Relaxed structures from a DFT study of ZrCl4 adsorbed on hydroxylated wurtzite ZnO(10-10), with 3.0 terminal OH, 3.0 bridging OH and 3.0 H2O per nm²

They can include metastable forms and reference structures, such as a clean host or a free molecule. Learned potentials proposed many of the starting structures, and made any amorphous part.

A slab (Cl4H32O80Zn64Zr), relaxed in r2SCAN+rVV10 with the first 88 atoms held:
181
Lattice="12.9027 0 0 0 10.3924 0 0 0 35" pbc="T T F"
H 1.854 4.167 5.003
H 8.318 4.17 5.008
H 1.847 9.373 5
H 8.319 9.37 5.009
H 6.069 4.037 5.57
H 12.515 4.037 5.569
H 6.075 9.238 5.571
H 12.517 9.236 5.568
O 1.286 4.003 5.761
O 5.088 4.026 5.765
O 7.744 4.007 5.762
O 11.533 4.026 5.764
O 1.282 9.206 5.76
O 5.092 9.226 5.764
O 7.747 9.205 5.763
O 11.533 9.224 5.76
H 4.942 3.122 6.176
H 11.389 3.121 6.174
H 4.946 8.321 6.171
H 11.388 8.32 6.169
H 1.544 2.453 6.562
H 7.999 2.456 6.565
H 1.546 7.647 6.561
H 8.002 7.651 6.565
O 4.84 1.925 7.349
O 11.291 1.925 7.347
Zn 1.596 5.087 7.326
Zn 8.048 5.091 7.327
O 4.841 7.121 7.347
O 11.292 7.121 7.347
Zn 1.595 10.286 7.326
Zn 8.048 10.287 7.33
Zn 4.858 0.016 7.388
Zn 11.307 0.016 7.384
O 1.598 1.899 7.387
O 8.049 1.902 7.389
Zn 4.857 5.213 7.388
Zn 11.308 5.212 7.388
O 1.599 7.095 7.386
O 8.051 7.097 7.39
Zn 3.285 2.573 8.286
Zn 6.37 2.577 8.334
Zn 9.738 2.574 8.288
Zn 12.822 2.575 8.333
O 3.223 4.545 8.29
O 9.675 4.546 8.292
Zn 3.287 7.769 8.285
Zn 6.372 7.772 8.333
Zn 9.739 7.77 8.288
Zn 12.823 7.772 8.332
O 3.223 9.742 8.289
O 9.676 9.742 8.292
O 0.008 4.541 8.365
O 6.46 4.542 8.366
O 0.007 9.737 8.365
O 6.46 9.737 8.367
O 3.217 1.942 10.145
O 9.669 1.943 10.146
O 3.217 7.139 10.144
O 9.669 7.139 10.147
O 0 1.941 10.18
O 6.451 1.942 10.181
Zn 0.002 5.164 10.217
Zn 3.221 5.161 10.169
Zn 6.453 5.164 10.218
Zn 9.673 5.161 10.171
O 0 7.138 10.18
O 6.451 7.138 10.181
Zn 0.001 10.359 10.217
Zn 3.221 10.357 10.169
Zn 6.452 10.36 10.218
Zn 9.673 10.357 10.171
Zn 1.617 2.58 11.08
Zn 4.825 2.575 11.082
Zn 8.068 2.58 11.08
Zn 11.278 2.576 11.082
O 1.624 4.546 11.136
O 4.824 4.545 11.131
O 8.075 4.546 11.136
O 11.277 4.545 11.132
Zn 1.617 7.777 11.079
Zn 4.826 7.771 11.081
Zn 8.068 7.777 11.08
Zn 11.279 7.772 11.082
O 1.623 9.742 11.136
O 4.824 9.74 11.131
O 8.075 9.743 11.136
O 11.276 9.74 11.132
Zn 1.604 -0.001 12.98
O 1.623 1.965 12.952
O 4.834 1.966 12.967
O 8.061 1.964 12.96
O 11.286 1.962 12.958
Zn 1.608 5.2 12.981
Zn 4.838 5.182 12.986
Zn 8.075 5.189 12.99
Zn 11.284 5.185 12.985
O 1.603 7.169 12.953
O 4.835 7.157 12.959
O 8.055 7.16 12.952
O 11.287 7.158 12.955
Zn 4.828 10.389 12.975
Zn 8.066 10.389 12.981
Zn 11.288 10.382 12.983
Zn 0.007 2.596 13.883
Zn 3.219 2.594 13.918
Zn 6.452 2.599 13.902
Zn 9.674 2.574 13.915
O 9.677 4.545 13.912
O 0.004 4.571 13.914
O 3.213 4.562 13.898
O 6.46 4.569 13.916
Zn 3.217 7.782 13.887
Zn 6.451 7.753 13.916
Zn 9.668 7.788 13.888
Zn 12.896 7.77 13.913
O 0.004 9.747 13.911
O 6.443 9.735 13.894
O 3.218 9.762 13.917
O 9.671 9.765 13.913
Zn 3.188 0.042 15.731
Zn 6.455 0.013 15.704
O 0.027 1.958 15.728
Zn 3.277 5.205 15.743
O 3.201 7.182 15.742
O 9.66 7.16 15.724
O 3.211 1.979 15.791
O 6.467 1.954 15.768
O 9.674 1.956 15.788
Zn 6.4 5.174 15.792
Zn 9.767 5.201 15.76
Zn 12.839 5.195 15.778
O 6.445 7.157 15.798
O 12.897 7.168 15.788
Zn 9.756 10.383 15.771
Zn 12.82 10.39 15.758
O 4.815 9.671 16.621
O 8.066 9.67 16.634
Zn 11.31 2.631 16.688
Zn 4.857 2.651 16.749
O 1.616 4.528 16.699
O 4.818 4.543 16.664
O 8.091 4.518 16.672
O 11.301 4.531 16.718
Zn 11.261 7.816 16.719
O 1.602 9.721 16.726
O 11.291 9.728 16.727
Zn 1.597 2.533 16.795
Zn 8.062 2.542 16.769
Zn 1.6 7.706 16.785
Zn 4.83 7.687 16.757
Zn 8.069 7.667 16.809
H 8.124 5.041 17.524
H 1.654 5.092 17.522
H 8.021 10.1 17.515
H 4.88 10.167 17.474
H 1.551 10.274 17.552
H 11.371 0.515 17.882
H 11.213 5.739 17.943
H 4.716 5.677 18.037
O 4.932 1.382 18.246
O 1.298 1.434 18.346
O 11.491 1.424 18.298
O 1.894 6.602 18.328
O 8.432 6.559 18.317
O 11.048 6.643 18.328
O 8.034 1.425 18.375
O 4.529 6.592 18.374
H 12.462 1.446 18.524
H 10.057 6.633 18.519
H 3.541 6.598 18.552
H 4.108 1.397 18.752
H 8.872 1.472 18.858
H 7.897 6.726 19.1
H 1.348 6.761 19.103
H 1.699 1.66 19.191
Cl 6.462 9.308 19.378
Cl 6.431 3.8 19.531
Zr 6.432 1.375 19.9
Cl 4.433 1.295 21.246
Cl 8.114 1.284 21.568

A slab (Cl4H32O80Zn64Zr), relaxed in r2SCAN+rVV10 with the first 88 atoms held:
181
Lattice="12.9027 0 0 0 10.3924 0 0 0 35" pbc="T T F"
H 1.854 4.167 5.003
H 8.318 4.17 5.008
H 1.847 9.373 5
H 8.319 9.37 5.009
H 6.069 4.037 5.57
H 12.515 4.037 5.569
H 6.075 9.238 5.571
H 12.517 9.236 5.568
O 1.286 4.003 5.761
O 5.088 4.026 5.765
O 7.744 4.007 5.762
O 11.533 4.026 5.764
O 1.282 9.206 5.76
O 5.092 9.226 5.764
O 7.747 9.205 5.763
O 11.533 9.224 5.76
H 4.942 3.122 6.176
H 11.389 3.121 6.174
H 4.946 8.321 6.171
H 11.388 8.32 6.169
H 1.544 2.453 6.562
H 7.999 2.456 6.565
H 1.546 7.647 6.561
H 8.002 7.651 6.565
O 4.84 1.925 7.349
O 11.291 1.925 7.347
Zn 1.596 5.087 7.326
Zn 8.048 5.091 7.327
O 4.841 7.121 7.347
O 11.292 7.121 7.347
Zn 1.595 10.286 7.326
Zn 8.048 10.287 7.33
Zn 4.858 0.016 7.388
Zn 11.307 0.016 7.384
O 1.598 1.899 7.387
O 8.049 1.902 7.389
Zn 4.857 5.213 7.388
Zn 11.308 5.212 7.388
O 1.599 7.095 7.386
O 8.051 7.097 7.39
Zn 3.285 2.573 8.286
Zn 6.37 2.577 8.334
Zn 9.738 2.574 8.288
Zn 12.822 2.575 8.333
O 3.223 4.545 8.29
O 9.675 4.546 8.292
Zn 3.287 7.769 8.285
Zn 6.372 7.772 8.333
Zn 9.739 7.77 8.288
Zn 12.823 7.772 8.332
O 3.223 9.742 8.289
O 9.676 9.742 8.292
O 0.008 4.541 8.365
O 6.46 4.542 8.366
O 0.007 9.737 8.365
O 6.46 9.737 8.367
O 3.217 1.942 10.145
O 9.669 1.943 10.146
O 3.217 7.139 10.144
O 9.669 7.139 10.147
O 0 1.941 10.18
O 6.451 1.942 10.181
Zn 0.002 5.164 10.217
Zn 3.221 5.161 10.169
Zn 6.453 5.164 10.218
Zn 9.673 5.161 10.171
O 0 7.138 10.18
O 6.451 7.138 10.181
Zn 0.001 10.359 10.217
Zn 3.221 10.357 10.169
Zn 6.452 10.36 10.218
Zn 9.673 10.357 10.171
Zn 1.617 2.58 11.08
Zn 4.825 2.575 11.082
Zn 8.068 2.58 11.08
Zn 11.278 2.576 11.082
O 1.624 4.546 11.136
O 4.824 4.545 11.131
O 8.075 4.546 11.136
O 11.277 4.545 11.132
Zn 1.617 7.777 11.079
Zn 4.826 7.771 11.081
Zn 8.068 7.777 11.08
Zn 11.279 7.772 11.082
O 1.623 9.742 11.136
O 4.824 9.74 11.131
O 8.075 9.743 11.136
O 11.276 9.74 11.132
O 1.613 1.963 12.955
O 4.848 1.97 12.971
O 8.053 1.966 12.957
O 11.288 1.961 12.953
Zn 1.627 5.191 12.99
Zn 4.84 5.183 12.988
Zn 8.044 5.2 12.983
Zn 11.291 5.185 12.985
O 1.606 7.16 12.951
O 4.841 7.159 12.957
O 8.042 7.17 12.956
O 11.287 7.157 12.958
Zn 1.616 10.388 12.98
Zn 4.845 10.389 12.983
Zn 8.047 10.391 12.982
Zn 11.28 10.386 12.973
Zn 3.221 2.585 13.905
Zn 6.461 2.588 13.935
Zn 9.672 2.602 13.885
Zn 12.9 2.6 13.89
O 0.011 4.57 13.91
O 3.23 4.556 13.921
O 6.451 4.566 13.939
O 9.659 4.569 13.883
Zn 0 7.75 13.919
Zn 3.218 7.783 13.888
Zn 6.441 7.782 13.924
Zn 9.666 7.771 13.886
O 9.665 9.748 13.893
O 12.897 9.73 13.884
O 3.228 9.761 13.903
O 6.451 9.764 13.945
Zn 9.646 0.043 15.699
Zn 12.899 0.011 15.694
O 0.007 1.95 15.744
O 9.675 1.974 15.731
Zn 9.723 5.193 15.735
O 3.212 7.176 15.734
O 9.652 7.169 15.74
Zn 3.289 10.385 15.75
Zn 6.389 0.003 15.802
O 3.214 1.959 15.77
O 6.48 1.971 15.819
Zn 3.313 5.216 15.77
Zn 6.385 5.206 15.8
Zn 12.847 5.168 15.789
O 6.436 7.183 15.805
O 12.897 7.15 15.799
O 11.264 4.527 16.646
O 1.613 9.669 16.616
O 11.258 9.661 16.594
Zn 4.83 2.649 16.686
Zn 11.303 2.633 16.741
O 1.64 4.513 16.67
O 4.843 4.545 16.746
O 8.062 4.521 16.71
Zn 4.803 7.836 16.732
O 8.069 9.717 16.725
Zn 1.593 2.536 16.759
Zn 8.108 2.527 16.82
Zn 1.606 7.676 16.819
Zn 8.062 7.707 16.787
Zn 11.281 7.681 16.765
O 4.828 9.764 16.763
H 1.663 5.023 17.527
H 8.112 5.091 17.529
H 1.554 10.153 17.476
H 11.313 10.154 17.45
H 8.147 10.277 17.551
H 4.724 0.439 17.82
H 11.156 5.644 18.013
H 4.752 5.772 17.972
O 11.284 1.369 18.238
O 1.472 1.359 18.305
O 4.581 1.367 18.273
O 8.497 1.377 18.308
O 1.982 6.572 18.326
O 8.335 6.596 18.33
O 10.977 6.558 18.362
O 4.58 6.676 18.35
H 10.332 1.338 18.501
H 3.581 6.66 18.527
H 9.994 6.571 18.551
H 2.306 1.373 18.798
H 5.106 1.409 19.079
H 1.441 6.741 19.105
H 7.793 6.763 19.105
H 8.241 1.614 19.204
Cl 12.795 9.253 19.333
Cl 12.846 3.765 19.482
Zr 12.747 1.333 19.844
Cl 1.673 1.214 21.398
Cl 10.911 1.276 21.366

A slab (Cl4H32O80Zn64Zr), relaxed in r2SCAN+rVV10 with the first 88 atoms held:
181
Lattice="12.9027 0 0 0 10.3924 0 0 0 35" pbc="T T F"
H 1.854 4.167 5.003
H 8.318 4.17 5.008
H 1.847 9.373 5
H 8.319 9.37 5.009
H 6.069 4.037 5.57
H 12.515 4.037 5.569
H 6.075 9.238 5.571
H 12.517 9.236 5.568
O 1.286 4.003 5.761
O 5.088 4.026 5.765
O 7.744 4.007 5.762
O 11.533 4.026 5.764
O 1.282 9.206 5.76
O 5.092 9.226 5.764
O 7.747 9.205 5.763
O 11.533 9.224 5.76
H 4.942 3.122 6.176
H 11.389 3.121 6.174
H 4.946 8.321 6.171
H 11.388 8.32 6.169
H 1.544 2.453 6.562
H 7.999 2.456 6.565
H 1.546 7.647 6.561
H 8.002 7.651 6.565
O 4.84 1.925 7.349
O 11.291 1.925 7.347
Zn 1.596 5.087 7.326
Zn 8.048 5.091 7.327
O 4.841 7.121 7.347
O 11.292 7.121 7.347
Zn 1.595 10.286 7.326
Zn 8.048 10.287 7.33
Zn 4.858 0.016 7.388
Zn 11.307 0.016 7.384
O 1.598 1.899 7.387
O 8.049 1.902 7.389
Zn 4.857 5.213 7.388
Zn 11.308 5.212 7.388
O 1.599 7.095 7.386
O 8.051 7.097 7.39
Zn 3.285 2.573 8.286
Zn 6.37 2.577 8.334
Zn 9.738 2.574 8.288
Zn 12.822 2.575 8.333
O 3.223 4.545 8.29
O 9.675 4.546 8.292
Zn 3.287 7.769 8.285
Zn 6.372 7.772 8.333
Zn 9.739 7.77 8.288
Zn 12.823 7.772 8.332
O 3.223 9.742 8.289
O 9.676 9.742 8.292
O 0.008 4.541 8.365
O 6.46 4.542 8.366
O 0.007 9.737 8.365
O 6.46 9.737 8.367
O 3.217 1.942 10.145
O 9.669 1.943 10.146
O 3.217 7.139 10.144
O 9.669 7.139 10.147
O 0 1.941 10.18
O 6.451 1.942 10.181
Zn 0.002 5.164 10.217
Zn 3.221 5.161 10.169
Zn 6.453 5.164 10.218
Zn 9.673 5.161 10.171
O 0 7.138 10.18
O 6.451 7.138 10.181
Zn 0.001 10.359 10.217
Zn 3.221 10.357 10.169
Zn 6.452 10.36 10.218
Zn 9.673 10.357 10.171
Zn 1.617 2.58 11.08
Zn 4.825 2.575 11.082
Zn 8.068 2.58 11.08
Zn 11.278 2.576 11.082
O 1.624 4.546 11.136
O 4.824 4.545 11.131
O 8.075 4.546 11.136
O 11.277 4.545 11.132
Zn 1.617 7.777 11.079
Zn 4.826 7.771 11.081
Zn 8.068 7.777 11.08
Zn 11.279 7.772 11.082
O 1.623 9.742 11.136
O 4.824 9.74 11.131
O 8.075 9.743 11.136
O 11.276 9.74 11.132
Zn 8.077 0.004 12.982
O 1.595 1.962 12.95
O 4.842 1.961 12.956
O 8.054 1.972 12.953
O 11.292 1.962 12.956
Zn 1.601 5.192 12.982
Zn 4.841 5.194 12.975
Zn 8.068 5.195 12.981
Zn 11.288 5.185 12.985
O 1.609 7.16 12.96
O 4.841 7.162 12.966
O 8.052 7.161 12.952
O 11.294 7.157 12.96
Zn 1.603 10.384 12.99
Zn 4.836 10.378 12.985
Zn 11.295 10.38 12.987
Zn 3.212 2.571 13.875
Zn 6.45 2.574 13.912
Zn 9.673 2.588 13.884
Zn 12.899 2.577 13.924
O 0.001 4.558 13.921
O 3.226 4.55 13.893
O 6.452 4.556 13.917
O 9.668 4.562 13.913
Zn 0.001 7.777 13.921
Zn 3.22 7.784 13.902
Zn 6.455 7.799 13.912
Zn 9.669 7.782 13.886
O 3.218 9.75 13.899
O 0.001 9.752 13.926
O 6.466 9.77 13.904
O 9.676 9.755 13.908
O 3.205 1.96 15.722
O 9.654 1.97 15.73
Zn 3.209 5.205 15.707
Zn 6.478 5.243 15.728
O 9.654 7.155 15.734
Zn 9.759 0.006 15.755
O 6.452 1.983 15.794
O 12.893 1.963 15.791
Zn 9.75 5.194 15.762
Zn 12.817 5.188 15.779
O 3.212 7.143 15.767
O 0.009 7.153 15.796
O 6.47 7.18 15.785
Zn 3.285 10.377 15.756
Zn 6.417 10.39 15.765
Zn 12.838 10.384 15.794
O 4.852 4.475 16.62
Zn 4.803 2.493 16.733
Zn 11.27 2.62 16.718
O 1.602 4.473 16.653
O 8.06 4.526 16.725
O 11.28 4.532 16.732
Zn 4.821 7.843 16.742
Zn 11.271 7.827 16.694
O 1.614 9.706 16.675
O 4.858 9.735 16.654
O 8.08 9.726 16.7
O 11.284 9.729 16.725
Zn 1.614 2.471 16.806
Zn 8.076 2.512 16.785
Zn 1.626 7.738 16.78
Zn 8.082 7.732 16.796
H 1.66 4.907 17.532
H 4.786 4.962 17.478
H 1.677 10.262 17.519
H 8.123 10.294 17.521
H 8.114 5.079 17.552
H 11.186 0.54 17.945
H 11.2 5.713 17.89
H 4.747 0.45 17.965
O 4.758 6.586 18.247
O 1.908 1.304 18.278
O 4.616 1.365 18.343
O 8.366 1.408 18.326
O 11.025 1.447 18.329
O 8.368 6.628 18.346
O 11.078 6.622 18.303
O 1.689 6.635 18.393
H 10.046 1.449 18.531
H 10.107 6.643 18.526
H 3.646 1.38 18.577
H 5.593 6.593 18.734
H 0.859 6.688 18.89
H 1.446 1.482 19.102
H 7.809 1.558 19.096
H 7.968 6.856 19.192
Cl 3.248 4.127 19.41
Cl 3.296 8.992 19.617
Zr 3.292 6.572 19.929
Cl 5.314 6.468 21.241
Cl 1.603 6.469 21.593

A slab (Cl4H32O80Zn64Zr), relaxed in r2SCAN+rVV10 with the first 88 atoms held:
181
Lattice="12.9027 0 0 0 10.3924 0 0 0 35" pbc="T T F"
H 1.854 4.167 5.003
H 8.318 4.17 5.008
H 1.847 9.373 5
H 8.319 9.37 5.009
H 6.069 4.037 5.57
H 12.515 4.037 5.569
H 6.075 9.238 5.571
H 12.517 9.236 5.568
O 1.286 4.003 5.761
O 5.088 4.026 5.765
O 7.744 4.007 5.762
O 11.533 4.026 5.764
O 1.282 9.206 5.76
O 5.092 9.226 5.764
O 7.747 9.205 5.763
O 11.533 9.224 5.76
H 4.942 3.122 6.176
H 11.389 3.121 6.174
H 4.946 8.321 6.171
H 11.388 8.32 6.169
H 1.544 2.453 6.562
H 7.999 2.456 6.565
H 1.546 7.647 6.561
H 8.002 7.651 6.565
O 4.84 1.925 7.349
O 11.291 1.925 7.347
Zn 1.596 5.087 7.326
Zn 8.048 5.091 7.327
O 4.841 7.121 7.347
O 11.292 7.121 7.347
Zn 1.595 10.286 7.326
Zn 8.048 10.287 7.33
Zn 4.858 0.016 7.388
Zn 11.307 0.016 7.384
O 1.598 1.899 7.387
O 8.049 1.902 7.389
Zn 4.857 5.213 7.388
Zn 11.308 5.212 7.388
O 1.599 7.095 7.386
O 8.051 7.097 7.39
Zn 3.285 2.573 8.286
Zn 6.37 2.577 8.334
Zn 9.738 2.574 8.288
Zn 12.822 2.575 8.333
O 3.223 4.545 8.29
O 9.675 4.546 8.292
Zn 3.287 7.769 8.285
Zn 6.372 7.772 8.333
Zn 9.739 7.77 8.288
Zn 12.823 7.772 8.332
O 3.223 9.742 8.289
O 9.676 9.742 8.292
O 0.008 4.541 8.365
O 6.46 4.542 8.366
O 0.007 9.737 8.365
O 6.46 9.737 8.367
O 3.217 1.942 10.145
O 9.669 1.943 10.146
O 3.217 7.139 10.144
O 9.669 7.139 10.147
O 0 1.941 10.18
O 6.451 1.942 10.181
Zn 0.002 5.164 10.217
Zn 3.221 5.161 10.169
Zn 6.453 5.164 10.218
Zn 9.673 5.161 10.171
O 0 7.138 10.18
O 6.451 7.138 10.181
Zn 0.001 10.359 10.217
Zn 3.221 10.357 10.169
Zn 6.452 10.36 10.218
Zn 9.673 10.357 10.171
Zn 1.617 2.58 11.08
Zn 4.825 2.575 11.082
Zn 8.068 2.58 11.08
Zn 11.278 2.576 11.082
O 1.624 4.546 11.136
O 4.824 4.545 11.131
O 8.075 4.546 11.136
O 11.277 4.545 11.132
Zn 1.617 7.777 11.079
Zn 4.826 7.771 11.081
Zn 8.068 7.777 11.08
Zn 11.279 7.772 11.082
O 1.623 9.742 11.136
O 4.824 9.74 11.131
O 8.075 9.743 11.136
O 11.276 9.74 11.132
O 8.05 1.962 12.945
O 1.609 1.963 12.96
O 4.818 1.969 12.97
O 11.304 1.966 12.962
Zn 1.626 5.189 12.992
Zn 4.837 5.184 12.984
Zn 8.055 5.196 12.985
Zn 11.296 5.181 12.983
O 1.607 7.162 12.954
O 4.835 7.159 12.954
O 8.046 7.163 12.952
O 11.291 7.153 12.954
Zn 1.62 10.389 12.985
Zn 4.828 10.389 12.986
Zn 8.05 10.387 12.979
Zn 11.289 10.39 12.973
Zn 0.014 2.581 13.929
Zn 6.445 2.592 13.898
Zn 9.668 2.6 13.86
O 3.229 4.544 13.905
O 0.008 4.555 13.915
O 6.454 4.569 13.927
O 9.671 4.568 13.898
Zn 3.222 7.806 13.883
Zn 6.442 7.771 13.917
Zn 9.666 7.764 13.879
Zn 12.901 7.762 13.905
O 6.448 9.749 13.91
O 9.674 9.74 13.883
O 12.899 9.743 13.907
O 3.218 9.783 13.944
Zn 3.204 2.57 13.951
Zn 0.006 0.023 15.722
Zn 9.643 0.032 15.687
O 9.647 1.968 15.7
Zn 3.341 5.194 15.746
O 3.233 7.157 15.713
O 9.655 7.155 15.732
Zn 3.282 0.039 15.807
O 0.03 1.957 15.808
O 3.152 2 15.836
O 6.455 1.961 15.755
Zn 6.392 5.196 15.793
Zn 9.736 5.179 15.751
Zn 12.84 5.162 15.775
O 12.873 7.144 15.78
O 6.442 7.169 15.794
Zn 6.385 10.384 15.761
O 1.591 9.619 16.634
O 11.265 9.686 16.627
Zn 4.831 2.633 16.694
Zn 11.258 2.595 16.711
O 4.856 4.537 16.741
O 8.071 4.505 16.702
O 11.28 4.525 16.716
O 1.654 4.588 16.66
Zn 1.619 7.621 16.744
Zn 11.266 7.716 16.735
Zn 4.813 7.846 16.715
O 8.064 9.701 16.681
O 4.838 9.762 16.739
Zn 8.056 2.506 16.778
Zn 8.059 7.705 16.782
Zn 1.534 2.608 16.954
H 1.682 5.12 17.504
H 8.118 5.059 17.529
H 1.614 9.994 17.539
H 11.245 10.217 17.471
H 8.112 10.303 17.497
H 5.009 0.51 17.868
H 11.11 5.692 17.924
H 4.74 5.762 17.944
O 8.38 1.317 18.248
O 11.039 1.362 18.223
O 5.13 1.421 18.304
O 1.94 6.621 18.338
O 8.366 6.603 18.325
O 10.989 6.591 18.345
O 4.58 6.669 18.327
H 10.064 1.334 18.432
H 12.444 3.955 18.492
H 10.004 6.623 18.549
H 3.595 6.67 18.526
O 0.139 3.207 18.63
Cl 2.103 1.237 18.782
H 4.401 1.486 18.94
H 7.893 1.482 19.061
H 1.407 6.846 19.108
H 7.827 6.763 19.104
Cl 12.5 9.607 19.727
Zr 12.435 1.683 19.861
Cl 10.5 2.672 20.86
Cl 0.765 1.916 21.886

A slab (Cl4H32O80Zn64Zr), relaxed in r2SCAN+rVV10 with the first 88 atoms held:
181
Lattice="12.9027 0 0 0 10.3924 0 0 0 35" pbc="T T F"
H 1.854 4.167 5.003
H 8.318 4.17 5.008
H 1.847 9.373 5
H 8.319 9.37 5.009
H 6.069 4.037 5.57
H 12.515 4.037 5.569
H 6.075 9.238 5.571
H 12.517 9.236 5.568
O 1.286 4.003 5.761
O 5.088 4.026 5.765
O 7.744 4.007 5.762
O 11.533 4.026 5.764
O 1.282 9.206 5.76
O 5.092 9.226 5.764
O 7.747 9.205 5.763
O 11.533 9.224 5.76
H 4.942 3.122 6.176
H 11.389 3.121 6.174
H 4.946 8.321 6.171
H 11.388 8.32 6.169
H 1.544 2.453 6.562
H 7.999 2.456 6.565
H 1.546 7.647 6.561
H 8.002 7.651 6.565
O 4.84 1.925 7.349
O 11.291 1.925 7.347
Zn 1.596 5.087 7.326
Zn 8.048 5.091 7.327
O 4.841 7.121 7.347
O 11.292 7.121 7.347
Zn 1.595 10.286 7.326
Zn 8.048 10.287 7.33
Zn 4.858 0.016 7.388
Zn 11.307 0.016 7.384
O 1.598 1.899 7.387
O 8.049 1.902 7.389
Zn 4.857 5.213 7.388
Zn 11.308 5.212 7.388
O 1.599 7.095 7.386
O 8.051 7.097 7.39
Zn 3.285 2.573 8.286
Zn 6.37 2.577 8.334
Zn 9.738 2.574 8.288
Zn 12.822 2.575 8.333
O 3.223 4.545 8.29
O 9.675 4.546 8.292
Zn 3.287 7.769 8.285
Zn 6.372 7.772 8.333
Zn 9.739 7.77 8.288
Zn 12.823 7.772 8.332
O 3.223 9.742 8.289
O 9.676 9.742 8.292
O 0.008 4.541 8.365
O 6.46 4.542 8.366
O 0.007 9.737 8.365
O 6.46 9.737 8.367
O 3.217 1.942 10.145
O 9.669 1.943 10.146
O 3.217 7.139 10.144
O 9.669 7.139 10.147
O 0 1.941 10.18
O 6.451 1.942 10.181
Zn 0.002 5.164 10.217
Zn 3.221 5.161 10.169
Zn 6.453 5.164 10.218
Zn 9.673 5.161 10.171
O 0 7.138 10.18
O 6.451 7.138 10.181
Zn 0.001 10.359 10.217
Zn 3.221 10.357 10.169
Zn 6.452 10.36 10.218
Zn 9.673 10.357 10.171
Zn 1.617 2.58 11.08
Zn 4.825 2.575 11.082
Zn 8.068 2.58 11.08
Zn 11.278 2.576 11.082
O 1.624 4.546 11.136
O 4.824 4.545 11.131
O 8.075 4.546 11.136
O 11.277 4.545 11.132
Zn 1.617 7.777 11.079
Zn 4.826 7.771 11.081
Zn 8.068 7.777 11.08
Zn 11.279 7.772 11.082
O 1.623 9.742 11.136
O 4.824 9.74 11.131
O 8.075 9.743 11.136
O 11.276 9.74 11.132
O 1.583 1.961 12.948
O 4.837 1.956 12.951
O 8.061 1.963 12.952
O 11.29 1.964 12.957
Zn 1.587 5.195 12.98
Zn 4.835 5.186 12.977
Zn 8.072 5.193 12.989
Zn 11.276 5.181 12.995
O 1.602 7.162 12.953
O 4.844 7.156 12.956
O 8.063 7.162 12.96
O 11.3 7.155 12.965
Zn 1.601 10.386 12.988
Zn 4.835 10.376 12.983
Zn 8.072 10.383 12.991
Zn 11.295 10.382 12.985
Zn 3.207 2.573 13.865
Zn 6.449 2.582 13.89
Zn 9.672 2.605 13.879
Zn 12.895 2.577 13.927
O 3.208 4.545 13.867
O 6.454 4.558 13.904
O 12.895 4.556 13.932
Zn 0.006 7.781 13.923
Zn 3.221 7.788 13.879
Zn 6.45 7.773 13.909
Zn 9.68 7.767 13.901
O 6.455 9.746 13.902
O 9.683 9.74 13.902
O 0.001 9.758 13.938
O 3.214 9.756 13.898
O 9.665 4.58 13.959
Zn 9.784 0.018 15.738
O 3.187 1.952 15.71
O 9.681 1.978 15.72
Zn 3.25 5.198 15.691
O 3.237 7.157 15.724
Zn 12.847 -0.001 15.801
O 6.428 1.967 15.761
O 12.895 1.973 15.807
Zn 6.396 5.171 15.758
Zn 9.709 5.182 15.839
Zn 12.829 5.187 15.786
O 6.47 7.143 15.794
O 0.032 7.158 15.799
O 9.671 7.152 15.775
Zn 3.29 10.381 15.754
Zn 6.362 10.391 15.756
O 4.8 4.52 16.648
O 8.074 9.774 16.611
Zn 8.061 2.454 16.735
Zn 4.796 2.6 16.668
Zn 11.269 2.638 16.732
O 1.614 4.511 16.688
O 8.028 4.473 16.722
Zn 4.839 7.836 16.726
Zn 8.069 7.784 16.698
Zn 11.3 7.836 16.705
O 1.619 9.706 16.713
O 4.831 9.73 16.694
O 11.293 9.736 16.732
Zn 1.619 2.504 16.781
O 11.287 4.554 16.765
Zn 1.65 7.705 16.783
H 1.704 5.051 17.516
H 1.687 10.259 17.539
H 8.117 10.28 17.47
H 4.731 5.503 17.642
H 7.796 4.703 17.66
H 11.183 0.55 17.946
H 11.327 5.687 17.878
H 4.793 0.58 18.023
O 4.642 6.424 18.193
O 1.972 1.425 18.329
O 8.385 1.396 18.302
O 4.609 1.503 18.337
O 11.02 1.455 18.335
O 2.117 6.603 18.299
O 11.378 6.607 18.314
H 3.619 6.511 18.389
H 3.622 1.488 18.533
H 10.031 1.452 18.518
H 10.589 6.693 18.872
Cl 8.284 7.306 18.895
H 7.838 1.517 19.082
H 1.456 1.596 19.121
O 6.747 4.771 19.074
H 6.26 3.948 19.207
H 1.711 6.76 19.157
Cl 5.335 8.701 19.957
Zr 5.984 6.353 20.094
Cl 4.095 5.198 20.972
Cl 7.251 6.372 22.086
